Relaxed structures: ScOBr on WSe2

In the stack, the two sheets are strained by up to about 3% to share a cell.

The stack (Br16O16Sc16Se24W12), relaxed in r2SCAN+rVV10:
84
Lattice="8.7016 0 0 2.6663 12.9685 0 0 0 26.6953" pbc="T T F"
Se 6.841 0.36 6.997
Se 1.262 1.44 6.997
Se 4.385 2.521 6.996
Se 7.507 3.602 6.997
Se 1.929 4.682 6.997
Se 5.051 5.762 6.999
Se 8.174 6.843 6.998
Se 2.595 7.923 6.997
Se 5.718 9.004 6.995
Se 8.84 10.086 6.994
Se 3.262 11.167 6.994
Se 6.384 12.247 6.996
W 0.002 0.003 8.667
W 3.126 1.083 8.669
W 6.249 2.163 8.668
W 0.669 3.244 8.668
W 3.791 4.324 8.669
W 6.914 5.406 8.671
W 1.336 6.487 8.67
W 4.458 7.567 8.669
W 7.581 8.647 8.665
W 2.002 9.727 8.661
W 5.125 10.809 8.663
W 8.247 11.891 8.666
Se 6.841 0.358 10.341
Se 1.264 1.439 10.341
Se 4.387 2.519 10.34
Se 7.508 3.601 10.34
Se 1.927 4.682 10.34
Se 5.049 5.763 10.342
Se 8.174 6.845 10.343
Se 2.595 7.927 10.341
Se 5.72 9.009 10.334
Se 8.841 10.087 10.328
Se 3.259 11.163 10.329
Se 6.382 12.244 10.337
Br 4.663 0.173 13.886
Br 8.256 1.792 13.884
Br 3.151 3.413 13.885
Br 6.748 5.034 13.884
Br 1.642 6.653 13.884
Br 5.236 8.271 13.89
Br 8.836 9.895 13.895
Br 3.734 11.52 13.893
Sc 0.31 0.171 15.862
Sc 3.907 1.791 15.86
Sc 7.502 3.413 15.86
Sc 2.398 5.033 15.86
Sc 5.994 6.654 15.861
Sc 9.591 8.274 15.862
Sc 4.485 9.896 15.862
Sc 8.082 11.517 15.862
O 2.108 0.98 16.513
O 5.704 2.602 16.513
O 9.301 4.223 16.513
O 4.195 5.844 16.514
O 7.792 7.464 16.513
O 2.687 9.086 16.513
O 6.284 10.707 16.513
O 9.879 12.329 16.514
O 4.661 0.17 17.064
O 8.257 1.792 17.064
O 3.152 3.411 17.064
O 6.748 5.033 17.064
O 1.643 6.654 17.064
O 5.239 8.276 17.065
O 8.836 9.895 17.065
O 3.73 11.517 17.065
Sc 6.459 0.981 17.717
Sc 1.354 2.602 17.717
Sc 4.95 4.223 17.717
Sc 8.547 5.843 17.717
Sc 3.441 7.465 17.717
Sc 7.038 9.086 17.718
Sc 10.634 10.707 17.717
Sc 5.529 12.328 17.717
Br 2.109 0.981 19.69
Br 5.705 2.601 19.689
Br 9.301 4.223 19.69
Br 4.196 5.843 19.691
Br 7.792 7.465 19.69
Br 2.687 9.086 19.689
Br 6.284 10.707 19.69
Br 9.88 12.328 19.691
